Relaxed surfaces of Li2B4O7 (I41cd)

Miller indices refer to the conventional cell with roughly a = 9.5 Å, c = 10.2 Å. A slab's termination, or an adsorbate's site, needn't be the most stable one. Unless it was free, the lattice is the bulk crystal's, which may come from another functional.

A (101) slab (32 B, 16 Li and 56 O atoms), relaxed in r2SCAN with the first 41 atoms held:
104
Lattice="8.4863 0 0 3.231 7.8472 0 0 0 27.8661" pbc="T T F"
O 1.365 1.573 11.604
B 2.05 0.404 11.832
B 5.397 1.701 11.807
O 5.294 0.354 11.913
O 3.967 4.432 11.856
Li 2.319 3.338 12.18
B 6.592 3.823 12.365
Li 8.212 1.779 12.739
O 6.217 2.389 12.669
O 8.017 3.822 12.652
O 10.483 7.02 12.77
O 8.21 6.157 12.92
B 4.524 4.943 13.003
B 8.767 4.902 12.978
B 9.103 7.378 12.963
O 2.482 0.115 13.084
O 5.829 4.687 13.33
O 10.072 4.725 13.354
B 10.835 5.975 13.693
O 3.774 5.719 13.822
Li 6.562 6.358 14.044
O 5.697 0.152 14.32
B 2.176 0.865 14.291
O 0.73 1.271 14.344
O 3.009 2.015 14.524
Li 5.784 2.089 14.603
O 10.461 6.347 15.111
B 8.883 2.179 15.314
B 9.64 7.426 15.339
O 7.599 2.597 15.42
O 5.608 7.664 15.362
Li 3.969 6.557 15.687
B 2.814 2.476 15.872
O 1.345 2.676 16.176
O 3.355 3.794 16.159
Li 10.028 4.753 16.246
O 7.252 4.857 16.277
O 5.588 3.084 16.427
B 3.063 0.138 16.51
B 7.057 3.444 16.47
B 4.64 4.077 16.484
O 7.209 5.644 7.298
O 3.258 4.027 7.551
B 8.512 5.332 7.592
O 9.483 6.302 7.575
Li 2.205 2.578 7.751
Li 3.061 5.842 7.754
O 5.285 2.806 8.178
B 4.32 3.722 8.348
O 8.761 4.169 8.33
B 6.807 6.564 8.256
O 5.548 6.994 8.341
B 9.238 6.824 8.962
O 6.552 0.261 9.209
O 1.905 1.349 9.23
Li 4.894 1.334 9.189
Li 6.857 3.219 9.162
O 7.769 7.001 9.167
O 3.523 7.397 9.409
B 4.985 7.76 9.425
B 7.842 0.545 9.515
B 9.507 4.453 9.496
O 4.31 4.448 9.59
O 8.148 1.819 9.907
O 9.751 5.751 9.865
B 1.102 2.047 10.216
O 9.908 3.46 10.296
Li 3.178 5.777 10.577
O 4.673 2.356 10.848
B 4.846 3.864 10.767
O 5.52 7.39 10.784
O 6.257 4.163 11.004
Li 7.332 6.753 11.142
O 6.353 0.076 16.6
O 3.37 1.437 16.825
O 4.965 5.353 16.849
B 6.413 5.562 17.216
O 6.714 6.996 17.333
Li 5.282 1.454 17.382
O 7.484 3.024 17.803
B 10.148 7.359 17.833
O 9.937 5.875 17.891
O 11.515 7.671 18.119
O 6.592 5.101 18.622
O 2.112 3.843 18.836
B 2.199 5.206 18.823
O 6.001 0.119 18.884
B 7.313 3.897 18.9
Li 7.675 6.717 19.01
Li 8.483 2.082 19.178
B 2.644 2.813 19.493
B 3.326 7.26 19.482
O 1.813 1.73 19.645
O 3.022 5.825 19.696
Li 5.011 5.315 19.75
O 4.765 7.257 19.839
B 2.3 0.487 19.944
O 3.946 2.728 19.971
B 6.554 0.577 20.079
O 7.771 3.594 20.072
O 3.629 0.374 20.317
O 7.83 0.299 20.403
B 4.438 1.503 20.404
O 5.71 1.36 20.837

A (110) slab (32 B, 16 Li and 56 O atoms), relaxed in r2SCAN:
104
Lattice="8.4863 0 0 -2.0243 8.2413 0 0 0 27.4648" pbc="T T F"
O 0.192 6.625 6.89
B 1.143 5.852 7.105
Li -0.906 8.197 7.074
O 6.739 2.404 7.306
O 2.147 5.111 7.372
Li 4 5.561 7.648
O 7.944 0.324 7.659
O 2.402 1.401 7.877
B 6.519 3.573 7.939
B 7.437 1.427 8.094
O 5.174 4.052 8.083
Li 2.192 3.236 8.161
O 4.236 0.005 8.65
B 2.899 0.492 8.653
O 7.442 4.084 8.81
O 3.882 6.666 9.269
B 4.778 3.635 9.357
B 2.598 7.189 9.393
O 7.5 1.789 9.504
O 0.033 8.097 9.629
O 3.469 3.602 9.673
B 7.219 3.167 9.911
Li 0.588 0.999 10.206
O 5.712 3.203 10.257
O 1.766 6.626 10.347
B 4.725 6.891 10.348
O 5.959 6.378 10.444
B 0.459 7.097 10.444
O 1.526 2.832 10.733
Li 5.512 1.387 10.941
B 2.972 3.125 10.963
O -0.69 3.555 11.176
O 3.623 1.813 11.351
O -0.302 6.572 11.413
O 4.158 7.651 11.362
B 0.603 3.406 11.558
B 6.762 6.803 11.607
O 3.176 4.073 12.043
Li 5.975 4.096 11.996
O 6.433 8.175 11.967
Li 2.571 6.759 12.224
B 5.067 8.222 12.429
O 6.543 1.318 12.612
B 3.32 1.39 12.613
O 6.472 5.854 12.742
O 0.937 3.817 12.83
O 3.726 0.161 13.025
Li -0.018 5.486 13.124
B 2.383 3.657 13.165
O 2.615 2.19 13.489
B 6.649 2.112 13.707
O 4.904 7.389 13.67
O 5.917 3.269 13.795
B 5.637 6.233 13.758
O 1.603 6.311 13.976
Li 0.994 1.365 14.34
B 1.371 7.778 14.3
O 2.714 4.282 14.44
O -0.075 7.938 14.635
O 7.485 1.733 14.723
O 5.531 5.438 14.852
B 2.308 5.511 14.852
B 6.08 4.101 15.036
Li 3.584 2.639 15.24
O 2.164 8.194 15.422
O 7.445 4.054 15.498
Li 4.963 8.216 15.469
B 7.774 2.682 15.858
B -0.409 7.527 15.907
O 0.71 2.451 16.052
O 5.17 3.53 16.103
O 2.611 5.934 16.114
O -1.702 7.675 16.289
Li 4.5 5.507 16.524
B 1.959 7.246 16.502
O 0.514 6.953 16.731
O 6.971 2.257 17.02
B 1.471 2.976 17.021
O 2.778 2.506 17.118
B 5.738 2.77 17.117
O 4.7 7.323 17.208
Li -0.424 5.119 17.259
B 6.207 7.288 17.554
O 1.045 3.976 17.836
O 2.457 7.723 17.792
O 6.488 5.909 17.96
B 3.611 3.068 18.072
B 3.766 7.756 18.108
O 4.894 2.546 18.196
O 6.43 8.205 18.654
O 3.224 4.125 18.815
B 1.887 4.613 18.812
Li 1.18 7.357 19.303
B 6.425 5.548 19.371
O 4.162 8.173 19.382
B 5.507 7.694 19.526
O 1.39 5.522 19.588
Li 5.013 1.44 19.817
O 6.932 4.444 19.805
O 3.159 0.991 20.093
O 5.727 6.525 20.159
B 2.155 1.731 20.36
Li 0.106 4.076 20.391
O 1.204 2.504 20.575

A (101) slab (32 B, 16 Li and 56 O atoms), relaxed in r2SCAN with the first 42 atoms held:
104
Lattice="8.4863 0 0 3.231 7.8472 0 0 0 27.8403" pbc="T T F"
O 1.365 1.573 11.357
B 2.05 0.404 11.585
B 5.397 1.701 11.56
O 3.967 4.432 11.609
O 5.294 0.354 11.666
Li 2.319 3.338 11.933
B 6.592 3.823 12.118
O 6.217 2.389 12.422
O 8.017 3.822 12.405
Li 8.212 1.779 12.492
O 10.483 7.02 12.523
B 8.767 4.902 12.731
O 8.21 6.157 12.673
B 9.103 7.378 12.716
O 2.482 0.115 12.837
B 4.524 4.943 12.756
O 5.829 4.687 13.083
O 10.072 4.725 13.107
B 10.835 5.975 13.446
O 3.774 5.719 13.576
Li 6.562 6.358 13.797
B 2.176 0.865 14.044
O 5.697 0.152 14.073
O 0.73 1.271 14.097
O 3.009 2.015 14.277
Li 5.784 2.089 14.356
O 10.461 6.347 14.864
B 8.883 2.179 15.067
B 9.64 7.426 15.092
O 5.608 7.664 15.116
O 7.599 2.597 15.173
Li 3.969 6.557 15.44
B 2.814 2.476 15.625
O 1.345 2.676 15.929
O 3.355 3.794 15.912
Li 10.028 4.753 15.999
O 7.252 4.857 16.03
O 5.588 3.084 16.18
B 7.057 3.444 16.223
B 4.64 4.077 16.238
B 3.063 0.138 16.263
O 6.306 0.087 16.343
O 3.847 4.515 7.046
O 7.228 5.668 7.031
Li 3.906 6.272 7.224
B 8.549 5.376 7.312
O 9.479 6.368 7.311
O 5.426 2.868 7.886
B 4.547 3.889 7.982
B 6.84 6.585 7.984
O 8.793 4.215 8.053
O 5.563 6.98 8.11
Li 7.126 3.104 8.477
B 9.275 6.856 8.67
Li 4.803 1.412 8.808
O 7.785 7.056 8.892
O 6.586 0.293 8.961
O 2.009 1.331 9.037
B 7.881 0.568 9.233
B 9.533 4.471 9.211
O 3.568 7.422 9.162
B 5.026 7.787 9.191
O 4.341 4.404 9.328
O 8.214 1.847 9.59
O 9.749 5.773 9.609
B 1.168 2.067 9.894
O 1.456 3.481 10.029
Li 3.201 5.717 10.054
B 4.877 3.843 10.49
O 4.687 2.349 10.608
O 5.537 7.364 10.581
O 6.263 4.176 10.793
Li 7.358 6.744 10.752
O 3.326 1.441 16.628
O 4.967 5.335 16.691
Li 5.217 1.452 17.041
B 6.436 5.556 16.97
O 6.713 6.994 17.101
B 10.121 7.418 17.548
Li 8.989 1.889 17.617
O 7.523 3.024 17.577
O 9.941 5.941 17.637
O 11.505 7.778 17.852
O 6.671 5.095 18.398
O 5.992 0.164 18.631
O 2.081 3.934 18.626
B 2.191 5.298 18.577
B 7.367 3.882 18.677
Li 7.689 6.746 18.72
B 3.323 7.359 19.214
B 2.611 2.918 19.3
Li 4.99 5.398 19.29
O 1.758 1.829 19.442
O 3.011 5.936 19.44
O 4.761 7.353 19.552
B 2.297 0.578 19.685
B 6.534 0.659 19.788
O 3.909 2.833 19.768
O 7.797 3.619 19.881
O 3.625 0.472 20.04
O 7.818 0.404 20.159
B 4.422 1.604 20.151
O 5.71 1.464 20.553
Li 8.41 2.21 20.693

A (112) slab (48 B, 24 Li and 84 O atoms), relaxed in r2SCAN with the first 54 atoms held:
156
Lattice="8.4863 0 0 0 13.3564 0 0 0 26.422" pbc="T T F"
O 5.713 5.712 11.151
O 1.47 10.983 11.151
O 1.996 0 11.379
Li 4.772 0.105 11.407
Li 0.529 3.234 11.407
O 6.24 3.339 11.379
B 0.616 6.273 11.355
O 1.996 6.678 11.379
O 6.24 10.017 11.379
B 4.859 10.423 11.355
O 3.961 4.066 11.616
O 8.204 12.629 11.616
O 6.586 0.966 11.836
O 2.343 2.373 11.836
B 5.407 4.44 11.784
B 1.164 12.256 11.784
B 7.871 0.555 11.964
B 3.628 2.785 11.964
O 8.21 7.334 11.96
O 3.967 9.362 11.96
O 0.441 5.031 12.183
O 4.684 11.664 12.183
B 1.801 1.101 12.284
B 6.045 2.238 12.284
O 0.333 1.43 12.437
O 4.576 1.909 12.437
B 2.349 7.083 12.713
B 4.524 8.324 12.667
B 0.281 8.372 12.667
B 6.592 9.612 12.713
Li 6.562 6.574 12.81
Li 2.319 10.122 12.81
O 3.774 7.233 12.957
O 8.017 9.462 12.957
O 1.586 8.325 13.081
O 5.829 8.37 13.081
O 5.608 4.769 13.247
O 1.365 11.926 13.247
B 1.154 4.984 13.352
B 5.397 11.711 13.352
O 2.31 0.727 13.648
O 6.553 2.612 13.648
O 1.974 6.022 13.724
O 6.217 10.673 13.724
O 1.051 3.894 14.15
B 6.293 3.894 14.055
Li 3.969 5.541 14.104
Li 8.212 11.155 14.104
B 2.05 12.802 14.055
O 5.294 12.801 14.15
Li 4.134 1.137 14.233
Li 8.377 2.202 14.233
O 6.725 4.305 15.271
O 2.482 12.39 15.271
O 4.977 4.711 6.413
B 4.49 5.852 6.783
O 3.091 6.221 6.82
O 5.341 6.963 7.13
O 0.895 3.398 7.232
Li 7.199 6.688 7.246
O 5.099 13.314 7.205
O 0.893 9.995 7.266
B 8.117 3.777 7.511
B 2.646 7.247 7.556
O 1.322 7.612 7.621
B 3.852 12.962 7.558
Li 3.675 9.826 7.748
O 7.161 2.812 7.772
O 2.895 0.552 7.893
O 5.491 9.195 7.932
O 7.224 10.809 7.897
B 0.112 10.875 7.926
Li 5.223 3.826 7.986
O 7.904 5.064 8.027
B 6.791 9.48 7.994
B 0.721 8.782 8.118
O 3.641 11.682 8.077
B 4.984 7.804 8.22
O 7.735 8.497 8.237
O 3.509 8.026 8.334
B 3.483 1.721 8.427
B 7.697 1.715 8.439
B 5.552 0.497 8.485
B 1.312 2.967 8.545
O 6.965 0.6 8.66
O 2.714 2.774 8.726
O 4.796 1.72 8.774
O 0.499 1.747 8.925
O 0.647 11.581 9.026
B 0.173 5.115 9.209
O 4.506 5.189 9.151
B 4.41 11.68 9.264
Li 1.463 0.128 9.351
O 5.496 7.348 9.513
O 1.218 9.266 9.519
O 0.971 4.047 9.551
O 5.173 12.782 9.57
Li 3.066 4.435 9.943
B 5.201 6.02 9.903
B 1.15 10.574 9.913
Li 7.138 12.237 9.94
O 0.056 6.171 10.015
O 4.292 10.611 10.036
Li 7.238 7.709 10.195
Li 2.792 8.19 10.258
O 2.963 3.261 15.545
B 1.581 3.648 15.493
O 2.969 9.989 15.5
Li 5.873 9.955 15.457
B 5.843 12.936 15.471
O 7.332 6.699 15.617
O 7.226 13.282 15.563
O 5.005 5.992 15.689
B 4.614 7.279 15.942
O 0.686 2.459 15.971
B 6.439 5.599 15.954
O 3.305 7.604 15.997
B 2.295 11.13 15.996
O 4.961 0.656 16.062
O 7.66 9.138 16.107
O 0.808 10.852 16.112
O 5.55 8.254 16.186
O 5.551 11.699 16.228
B 0.461 9.511 16.335
O 1.249 4.728 16.409
B 6.984 7.841 16.415
Li 1.217 6.71 16.497
B 2.83 8.883 16.457
B 1.218 1.523 16.819
B 5.508 1.664 16.83
Li 7.662 3.548 16.814
O 1.403 8.643 16.758
Li 3.307 13.318 16.79
B 7.501 0.326 16.928
B 3.283 2.901 16.911
O 0.443 0.453 17.221
O 4.726 2.708 17.162
O 2.511 1.624 17.256
O 6.801 1.586 17.256
O 6.555 5.251 17.397
O 2.858 11.521 17.398
B 5.919 11.789 17.55
B 1.992 4.905 17.602
O 3.615 9.302 17.719
Li 0.52 12.004 17.716
B 3.821 10.637 17.842
O 2.979 3.97 17.87
O 7.048 7.564 17.857
O 7 12.544 17.904
Li 4.897 4.391 18.027
Li 5.432 8.694 18.147
O 1.732 5.974 18.326
B 7.006 6.23 18.347
O 5.07 11.055 18.39
O 7.303 5.909 19.571
Li 0.584 6.161 19.669

A (001) slab (32 B, 16 Li and 56 O atoms), relaxed in r2SCAN with the first 48 atoms held:
104
Lattice="9.4444 0 0 0 9.4444 0 0 0 25.4602" pbc="T T F"
B 3.657 0.492 10.481
B 8.379 4.23 10.481
B 1.065 5.214 10.481
B 5.787 8.953 10.481
Li 7.962 1.631 10.576
Li 3.239 3.091 10.576
Li 6.205 6.353 10.576
Li 1.483 7.813 10.576
O 6.401 0.65 11.241
O 1.679 4.072 11.241
O 7.766 5.373 11.241
O 3.043 8.794 11.241
O 4.175 1.475 11.508
O 8.897 3.247 11.508
O 0.547 6.197 11.508
O 5.27 7.97 11.508
B 5.528 1.59 11.721
B 0.806 3.132 11.721
B 8.639 6.312 11.721
B 3.917 7.855 11.721
O 0 0 12.266
O 4.722 4.722 12.266
O 1.285 2.071 12.412
O 6.008 2.652 12.412
O 3.437 6.793 12.412
O 8.159 7.374 12.412
B 0.492 1.065 13.099
B 5.214 3.657 13.099
B 4.23 5.787 13.099
B 8.953 8.379 13.099
Li 3.091 1.483 13.194
Li 7.813 3.239 13.194
Li 1.631 6.205 13.194
Li 6.353 7.962 13.194
O 8.794 1.679 13.859
O 4.072 3.043 13.859
O 5.373 6.401 13.859
O 0.65 7.766 13.859
O 1.475 0.547 14.126
O 6.197 4.175 14.126
O 3.247 5.27 14.126
O 7.97 8.897 14.126
B 7.855 0.806 14.339
B 3.132 3.917 14.339
B 6.312 5.528 14.339
B 1.59 8.639 14.339
O 4.722 0 14.884
O 0 4.722 14.884
O 0 0 7.07
O 4.722 4.722 7.07
B 9.085 0.909 8.062
B 4.363 3.813 8.062
B 5.081 5.632 8.062
B 0.359 8.535 8.062
O 0.638 1.676 8.607
O 5.36 3.046 8.607
O 4.084 6.398 8.607
O 8.806 7.769 8.607
O 7.968 0.581 8.813
O 3.246 4.141 8.813
O 6.198 5.303 8.813
O 1.476 8.863 8.813
B 1.655 0.818 9.033
B 6.377 3.904 9.033
B 3.067 5.54 9.033
B 7.789 8.627 9.033
O 4.722 0 9.678
O 2.67 1.28 9.739
O 7.392 3.443 9.739
O 0 4.722 9.678
O 2.052 6.002 9.739
O 6.774 8.165 9.739
O 6.786 1.298 15.009
O 2.064 3.425 15.009
O 7.381 6.02 15.009
O 2.658 8.147 15.009
B 5.747 0.538 15.723
B 1.025 4.184 15.723
B 8.419 5.26 15.723
B 3.697 8.906 15.723
Li 1.618 1.718 15.9
Li 6.34 3.004 15.9
Li 3.104 6.44 15.9
Li 7.827 7.726 15.9
O 3.054 0.54 16.55
O 7.777 4.183 16.55
O 1.668 5.262 16.55
O 6.39 8.905 16.55
O 5.228 1.543 16.702
O 0.506 3.179 16.702
O 8.939 6.265 16.702
O 4.216 7.902 16.702
B 3.865 1.615 17.044
B 8.587 3.107 17.044
B 0.857 6.337 17.044
B 5.579 7.83 17.044
O 8.063 2.142 17.738
O 3.34 2.58 17.738
O 6.104 6.864 17.738
O 1.382 7.303 17.738
Li 6.799 0.95 17.842
Li 2.077 3.772 17.842
Li 7.368 5.672 17.842
Li 2.646 8.494 17.842
